Relaxed crystal structures

InGaAl2Sb4 (I-4), relaxed in r2SCAN+rVV10:
{"group": "I-4", "cell": {"a": 6.229, "c": 12.473}, "sites": [["Al", "2a", 0, 0, 0], ["Al", "2c", 0, 0.5, 0.25], ["Ga", "2b", 0, 0, 0.5], ["In", "2d", 0, 0.5, 0.75], ["Sb", "8g", 0.2408, 0.2614, 0.1206]]}

Na2InAlSn4 (P21), relaxed in r2SCAN+rVV10:
{"group": "P2_1", "cell": {"a": 6.461, "b": 11.232, "c": 6.233, "beta": 90.28}, "sites": [["In", "2a", 0.7304, 0.232, -0.0227], ["Al", "2a", 0.7696, 0.7578, 0.4826], ["Sn", "2a", 0.3841, 0.1224, 0.1879], ["Sn", "2a", 0.0915, 0.1091, 0.8324], ["Sn", "2a", 0.4246, 0.8822, 0.3503], ["Sn", "2a", 0.1044, 0.8675, 0.6727], ["Na", "2a", 0.8971, 0.0455, 0.3298], ["Na", "2a", 0.5985, 0.9452, 0.8368]]}

Na2InAlSn4 (P21), relaxed in r2SCANh:
{"group": "P2_1", "cell": {"a": 6.464, "b": 11.233, "c": 6.26, "beta": 90.23}, "sites": [["In", "2a", 0.7343, 0.232, -0.0204], ["Al", "2a", 0.7661, 0.7563, 0.4851], ["Sn", "2a", 0.3862, 0.1211, 0.1861], ["Sn", "2a", 0.0949, 0.1092, 0.8307], ["Sn", "2a", 0.4215, 0.8804, 0.3485], ["Sn", "2a", 0.1024, 0.8673, 0.6711], ["Na", "2a", 0.9004, 0.0437, 0.3269], ["Na", "2a", 0.5948, 0.9454, 0.8331]]}

Na2InGaSn4 (P21), relaxed in r2SCAN+rVV10:
{"group": "P2_1", "cell": {"a": 6.447, "b": 11.162, "c": 6.22, "beta": 90.15}, "sites": [["In", "2a", 0.7327, 0.232, -0.024], ["Ga", "2a", 0.7709, 0.7607, 0.4866], ["Sn", "2a", 0.3861, 0.1236, 0.1894], ["Sn", "2a", 0.0969, 0.1126, 0.8294], ["Sn", "2a", 0.4258, 0.8813, 0.3508], ["Sn", "2a", 0.1058, 0.8686, 0.6735], ["Na", "2a", 0.8992, 0.0456, 0.3307], ["Na", "2a", 0.6041, 0.9423, 0.8369]]}

Na2InAlSn4 (Cc), relaxed in r2SCAN+rVV10:
{"group": "Cc", "cell": {"a": 8.946, "b": 8.96, "c": 12.175, "beta": 110.84}, "sites": [["In", "4a", 0, 0.8698, 0], ["Al", "4a", 0.4875, 0.868, -0.0008], ["Sn", "4a", 0.7912, 0.7863, 0.1251], ["Sn", "4a", 0.3221, 0.9611, 0.1331], ["Sn", "4a", 0.0192, 0.6047, 0.8739], ["Sn", "4a", 0.8415, 0.1306, 0.8668], ["Na", "4a", 0.0298, 0.1064, 0.2173], ["Na", "4a", 0.6552, 0.2012, 0.2847]]}

Na2InAlGe4 (Cc), relaxed in r2SCAN+rVV10:
{"group": "Cc", "cell": {"a": 8.259, "b": 8.269, "c": 11.211, "beta": 111.14}, "sites": [["In", "4a", 0, 0.8671, 0], ["Al", "4a", 0.4812, 0.8729, -0.0014], ["Ge", "4a", 0.7854, 0.7804, 0.131], ["Ge", "4a", 0.3251, 0.9721, 0.14], ["Ge", "4a", 0.0216, 0.6004, 0.8656], ["Ge", "4a", 0.8277, 0.1342, 0.8605], ["Na", "4a", 0.0125, 0.1071, 0.2132], ["Na", "4a", 0.652, 0.2133, 0.2883]]}

K2InAlSn4 (Cc), relaxed in r2SCAN+rVV10:
{"group": "Cc", "cell": {"a": 9.223, "b": 9.24, "c": 12.295, "beta": 111.78}, "sites": [["In", "4a", 0, 0.8686, 0], ["Al", "4a", 0.4791, 0.872, -0.002], ["Sn", "4a", 0.781, 0.7868, 0.1202], ["Sn", "4a", 0.3192, 0.9684, 0.1307], ["Sn", "4a", 0.0206, 0.6023, 0.8774], ["Sn", "4a", 0.8347, 0.133, 0.8688], ["K", "4a", 0.0101, 0.1102, 0.2087], ["K", "4a", 0.6516, 0.2133, 0.2915]]}

K2InGaSn4 (Cc), relaxed in r2SCAN+rVV10:
{"group": "Cc", "cell": {"a": 9.178, "b": 9.194, "c": 12.248, "beta": 111.53}, "sites": [["In", "4a", 0, 0.8682, 0], ["Ga", "4a", 0.4776, 0.8697, -0.0022], ["Sn", "4a", 0.7787, 0.7885, 0.12], ["Sn", "4a", 0.3194, 0.969, 0.1297], ["Sn", "4a", 0.0173, 0.5994, 0.8779], ["Sn", "4a", 0.8323, 0.1325, 0.869], ["K", "4a", 0.0038, 0.1141, 0.2051], ["K", "4a", 0.649, 0.2188, 0.296]]}

K2InGaSn4 (P21), relaxed in r2SCAN+rVV10:
{"group": "P2_1", "cell": {"a": 11.358, "b": 6.431, "c": 6.563, "beta": 90.29}, "sites": [["In", "2a", 0.2386, 0.98, 0.9915], ["Ga", "2a", 0.7389, 0.0251, 0.5114], ["Sn", "2a", 0.1288, 0.1991, 0.6379], ["Sn", "2a", 0.1195, 0.844, 0.3594], ["Sn", "2a", 0.6284, 0.8286, 0.8524], ["Sn", "2a", 0.6168, 0.1572, 0.1637], ["K", "2a", 0.0565, 0.3563, 0.1417], ["K", "2a", 0.553, 0.6691, 0.358]]}

K2InGaSn4 (P212121), relaxed in r2SCAN+rVV10:
{"group": "P2_12_12_1", "cell": {"a": 6.502, "b": 6.487, "c": 22.799}, "sites": [["In", "4a", 1.0001, 0.2306, 0.1252], ["Ga", "4a", 0.5202, 0.7548, 0.1245], ["Sn", "4a", 0.3599, 0.4314, 0.185], ["Sn", "4a", 0.6439, 0.0766, 0.1908], ["Sn", "4a", 0.1927, 0.8854, 0.0638], ["Sn", "4a", 0.8396, 0.6, 0.0604], ["K", "4a", 0.8524, 0.5744, 0.2275], ["K", "4a", 0.8398, 0.1038, 0.9763]]}
